Relaxed structures: Fm-3m PtIn2(110) on I-42d AgAlTe2(101)

3 cells of PtIn2(110) on 2 of AgAlTe2(101), with [001] along [010]; the film is strained by +0.4% and −0.8% in the plane and +0.4% along its normal. The learned potential PET-MAD placed the film on the substrate, for up to three pairs of terminations. DFT then relaxed up to 6 Å on each side of the interface, with the rest of the substrate held and the rest of the film rigid, and the same atoms of each slab alone.

The interface (16 Ag, 16 Al, 36 In, 18 Pt and 32 Te atoms), relaxed in r2SCAN+rVV10:
118
Lattice="6.3378 0 0 0 13.5972 0 0 0 48" pbc="T T F"
Te 4.115 3.923 6.759
Te 0.946 10.721 6.759
Ag 6.101 2.425 7.577
Ag 2.933 9.223 7.577
Ag 5.958 5.281 8.229
Ag 2.79 12.079 8.229
Te 1.749 1.103 8.689
Te 4.918 7.901 8.689
Al 3.259 3.264 9.106
Al 0.09 10.063 9.106
Te 1.759 5.293 9.928
Te 4.928 12.092 9.928
Al 0.016 0.611 10.607
Al 3.185 7.41 10.607
Te 4.763 2.606 11.179
Te 1.594 9.405 11.179
Ag 0 4.735 12.01
Ag 3.169 11.534 12.01
Te 1.456 0.005 12.711
Te 4.625 6.804 12.711
Ag 3.169 2.074 13.412
Ag 0 8.873 13.412
Te 1.584 4.203 14.227
Te 4.753 11.002 14.227
Al 3.169 6.212 14.814
Al 0 13.011 14.814
Te 4.882 1.482 15.515
Te 1.713 8.281 15.515
Al 0 3.551 16.216
Al 3.169 10.35 16.216
Te 4.753 5.56 16.803
Te 1.584 12.359 16.803
Ag 3.169 0.89 17.617
Ag 0 7.689 17.617
Te 1.456 2.959 18.318
Te 4.625 9.758 18.318
Ag 3.169 5.028 19.019
Ag 0 11.827 19.019
Te 4.753 0.359 19.834
Te 1.584 7.157 19.834
Al 0 2.368 20.421
Al 3.169 9.166 20.421
Te 4.882 4.436 21.122
Te 1.713 11.235 21.122
Al 0 6.505 21.823
Al 3.169 13.304 21.823
Te 1.584 1.716 22.41
Te 4.753 8.514 22.41
Ag 3.163 3.854 23.244
Ag 6.27 10.69 23.211
Te 1.516 5.989 23.877
Te 4.596 12.792 23.941
Ag 3.285 8.027 24.743
Ag 0.256 1.034 24.776
Te 4.94 3.213 25.301
Te 1.515 10.062 25.405
Al 0.051 5.3 25.941
Al 2.962 12.171 25.893
Te 4.99 7.323 26.866
Te 1.769 0.595 27.091
Al 3.607 2.599 27.485
Te 2.091 4.856 27.539
Te 4.7 11.326 27.634
Al 0.27 9.343 27.663
Pt 1.216 0.307 29.847
In 5.768 2.528 29.762
In 5.846 7.043 29.911
In 2.64 7.125 29.937
Pt 1.089 9.307 29.928
In 2.741 11.519 29.905
Pt 1.064 4.797 29.995
In 2.643 2.575 30.146
In 6.084 11.664 30.155
In 5.936 0.359 32.122
Pt 4.251 7.075 32.145
In 2.741 0.258 32.178
In 2.699 4.819 32.241
In 5.868 4.791 32.196
In 5.846 9.321 32.211
In 2.688 9.379 32.215
Pt 4.308 11.625 32.2
Pt 4.321 2.548 32.269
Pt 1.128 0.296 34.428
In 2.703 7.104 34.44
In 5.857 7.086 34.428
In 2.705 11.619 34.45
In 2.692 2.565 34.471
In 5.903 2.562 34.488
Pt 1.115 4.838 34.48
Pt 1.105 9.361 34.472
In 5.884 11.638 34.452
In 2.701 0.301 36.721
In 5.87 0.301 36.721
Pt 4.286 2.567 36.721
In 2.701 4.834 36.721
In 5.87 4.834 36.721
Pt 4.286 7.1 36.721
In 2.701 9.366 36.721
In 5.87 9.366 36.721
Pt 4.286 11.632 36.721
Pt 1.119 0.298 38.997
In 2.691 2.566 38.961
In 5.884 2.565 38.959
Pt 1.119 4.83 38.997
In 2.691 7.098 38.961
In 5.884 7.098 38.959
Pt 1.119 9.363 38.997
In 2.691 11.63 38.961
In 5.884 11.63 38.959
Pt 4.287 2.564 41.138
Pt 4.287 7.096 41.138
Pt 4.287 11.628 41.138
In 5.823 0.298 41.25
In 5.823 4.831 41.25
In 5.823 9.363 41.25
In 2.747 0.297 41.257
In 2.747 4.829 41.257
In 2.747 9.362 41.257

The strained slab of Fm-3m PtIn2(110) alone (36 In and 18 Pt atoms), relaxed in r2SCAN+rVV10:
54
Lattice="6.3378 0 0 0 13.5972 0 0 0 25.6" pbc="T T F"
In 2.693 2.558 7.083
In 5.895 2.558 7.083
In 2.693 7.09 7.084
In 5.895 7.09 7.083
In 2.693 11.623 7.084
In 5.895 11.623 7.083
Pt 1.125 0.292 7.243
Pt 1.125 4.824 7.244
Pt 1.125 9.357 7.244
In 2.712 0.293 9.428
In 5.877 0.292 9.428
Pt 4.294 2.559 9.374
In 2.712 4.825 9.428
In 5.877 4.825 9.428
Pt 4.294 7.091 9.374
In 2.712 9.357 9.428
In 5.877 9.357 9.428
Pt 4.294 11.624 9.374
Pt 1.125 0.294 11.676
In 2.712 2.56 11.657
In 5.876 2.56 11.657
Pt 1.125 4.826 11.676
In 2.712 7.092 11.657
In 5.876 7.092 11.657
Pt 1.125 9.358 11.676
In 2.712 11.624 11.657
In 5.876 11.624 11.657
In 2.709 0.294 13.923
In 5.878 0.294 13.923
Pt 4.293 2.561 13.923
In 2.709 4.827 13.923
In 5.878 4.827 13.923
Pt 4.293 7.093 13.923
In 2.709 9.359 13.923
In 5.878 9.359 13.923
Pt 4.293 11.625 13.923
Pt 1.127 0.291 16.198
In 2.699 2.559 16.163
In 5.891 2.559 16.16
Pt 1.127 4.824 16.198
In 2.699 7.091 16.163
In 5.891 7.091 16.16
Pt 1.127 9.356 16.198
In 2.699 11.623 16.163
In 5.891 11.623 16.16
Pt 4.294 2.557 18.34
Pt 4.294 7.089 18.34
Pt 4.294 11.622 18.34
In 2.755 0.29 18.458
In 5.831 0.292 18.451
In 2.755 4.823 18.458
In 5.831 4.824 18.451
In 2.755 9.355 18.458
In 5.831 9.357 18.451

The interface (16 Ag, 16 Al, 36 In, 18 Pt and 32 Te atoms), relaxed in r2SCAN+rVV10:
118
Lattice="6.3378 0 0 0 13.5972 0 0 0 48" pbc="T T F"
Te 1.656 1.178 6.844
Te 4.825 7.977 6.844
Te 1.634 5.383 7.802
Te 4.803 12.182 7.802
Al 2.753 3.091 8.096
Al 5.922 9.889 8.096
Al 0.004 0.51 8.72
Al 3.173 7.308 8.72
Te 4.884 2.64 9.45
Te 1.715 9.439 9.45
Ag 0.147 4.862 10.098
Ag 3.316 11.66 10.098
Te 4.602 6.777 10.87
Te 1.433 13.576 10.87
Ag 3.149 2.061 11.549
Ag 6.318 8.859 11.549
Te 1.584 4.203 12.392
Te 4.753 11.002 12.392
Al 3.169 6.212 12.979
Al 0 13.011 12.979
Te 4.882 1.482 13.68
Te 1.713 8.281 13.68
Al 0 3.551 14.381
Al 3.169 10.35 14.381
Te 4.753 5.56 14.968
Te 1.584 12.359 14.968
Ag 3.169 0.89 15.782
Ag 0 7.689 15.782
Te 1.456 2.959 16.483
Te 4.625 9.758 16.483
Ag 3.169 5.028 17.184
Ag 0 11.827 17.184
Te 4.753 0.359 17.999
Te 1.584 7.157 17.999
Al 0 2.368 18.586
Al 3.169 9.166 18.586
Te 4.882 4.436 19.287
Te 1.713 11.235 19.287
Al 0 6.505 19.988
Al 3.169 13.304 19.988
Te 1.584 1.716 20.575
Te 4.753 8.514 20.575
Ag 3.169 3.845 21.39
Ag 0 10.643 21.39
Te 1.456 5.913 22.09
Te 4.625 12.712 22.09
Ag 0 1.184 22.791
Ag 3.169 7.982 22.791
Te 4.763 3.32 23.567
Te 1.605 10.131 23.553
Al 0.035 5.296 24.204
Al 3.189 12.14 24.207
Te 1.725 0.583 24.941
Te 4.798 7.301 24.947
Al 6.194 9.486 25.395
Al 3.279 2.619 25.627
Te 1.595 4.605 26.223
Te 4.801 11.553 26.189
Ag 3.316 6.528 27.324
Te 5.094 2.124 27.448
Te 1.327 8.77 27.428
Ag 0.574 13.439 27.407
Ag 2.432 11.35 27.774
Ag 6.07 6.346 27.919
In 2.39 13.371 29.711
In 2.507 4.332 29.804
In 5.685 4.266 29.768
In 5.706 8.831 29.822
Pt 3.998 2.018 29.876
In 5.614 13.316 29.885
Pt 4.159 6.514 29.956
Pt 4.107 11.096 30.006
In 2.705 8.795 30.099
In 2.473 2.008 32.092
In 5.608 2.018 32.106
Pt 0.865 4.261 32.078
In 2.505 6.494 32.138
Pt 0.918 8.805 32.121
Pt 0.88 13.386 32.136
In 5.684 6.557 32.197
In 5.695 11.073 32.185
In 2.46 11.155 32.152
Pt 4.055 2.02 34.384
In 2.46 4.275 34.361
In 5.64 4.277 34.382
Pt 4.058 6.556 34.413
In 2.482 8.814 34.387
In 5.649 8.82 34.395
Pt 4.056 11.091 34.382
In 2.471 13.37 34.392
In 5.637 13.364 34.395
In 2.474 2.022 36.654
In 5.643 2.022 36.654
Pt 0.889 4.288 36.654
In 2.474 6.554 36.654
In 5.643 6.554 36.654
Pt 0.889 8.821 36.654
In 2.474 11.087 36.654
In 5.643 11.087 36.654
Pt 0.889 13.353 36.654
Pt 4.061 2.019 38.929
In 2.487 4.286 38.891
In 5.632 4.287 38.894
Pt 4.061 6.551 38.929
In 2.487 8.819 38.891
In 5.632 8.819 38.894
Pt 4.061 11.084 38.929
In 2.487 13.351 38.891
In 5.632 13.351 38.894
Pt 0.89 4.285 41.071
Pt 0.89 8.817 41.071
Pt 0.89 13.349 41.071
In 2.427 2.02 41.183
In 5.689 2.018 41.189
In 2.427 6.552 41.183
In 5.689 6.55 41.189
In 2.427 11.084 41.183
In 5.689 11.083 41.189
